Relaxed point defects in Eu3ClF6 (P63/m)

Each is one defect in a periodic cell, named by the atoms that it adds and removes. Nearby atoms may have rearranged, and its site needn't be the most stable one. Unless it was free, the lattice is the bulk crystal's, which may come from another functional.

One interstitial He atom (Cl6Eu18F36He, net moment 120 μB), relaxed in r2SCAN with the lattice free:
61
Lattice="4.9153 8.5135 0 4.9153 -8.5135 0 0 0 -11.7808" pbc="T T T"
F 5.06 -6.051 -10.829
Cl 4.931 -2.795 -10.832
F 2.047 -1.279 -10.829
F 7.687 -1.056 -10.829
F 4.076 0.525 -10.836
Eu 6.488 0.975 -10.834
Eu 2.503 2.485 -10.834
F 7.398 3.317 -10.836
F 3.319 4.799 -10.836
Eu 5.803 5.182 -10.834
Eu 4.058 -5.093 -8.869
F 6.542 -4.714 -8.871
F 2.464 -3.231 -8.871
Eu 7.357 -2.403 -8.869
Eu 3.378 -0.89 -8.869
F 5.787 -0.441 -8.871
F 2.198 1.149 -8.87
F 7.798 1.379 -8.87
Cl 4.931 2.88 -8.869
F 4.798 6.114 -8.87
He 4.931 -8.471 -7.886
F 5.064 -6.028 -6.903
Cl 4.931 -2.795 -6.904
F 2.065 -1.294 -6.903
F 7.665 -1.063 -6.903
F 4.075 0.526 -6.902
Eu 6.484 0.976 -6.904
Eu 2.505 2.488 -6.904
F 7.398 3.316 -6.902
F 3.32 4.799 -6.902
Eu 5.804 5.178 -6.904
Eu 4.06 -5.096 -4.939
F 6.543 -4.713 -4.937
F 2.464 -3.232 -4.937
Eu 7.36 -2.399 -4.939
Eu 3.374 -0.89 -4.939
F 5.786 -0.44 -4.937
F 2.176 1.141 -4.944
F 7.815 1.364 -4.944
Cl 4.931 2.88 -4.941
F 4.803 6.136 -4.944
F 5.059 -6.052 -2.978
Cl 4.931 -2.795 -2.977
F 2.047 -1.277 -2.978
F 7.688 -1.057 -2.978
F 4.074 0.528 -2.977
Eu 6.491 0.974 -2.978
Eu 2.5 2.483 -2.978
F 7.397 3.315 -2.977
F 3.322 4.799 -2.977
Eu 5.802 5.185 -2.978
Eu 4.06 -5.1 -1.014
F 6.54 -4.714 -1.016
F 2.465 -3.23 -1.016
Eu 7.362 -2.397 -1.014
Eu 3.371 -0.889 -1.014
F 5.788 -0.443 -1.016
F 2.174 1.142 -1.015
F 7.815 1.362 -1.015
Cl 4.931 2.88 -1.015
F 4.804 6.137 -1.015
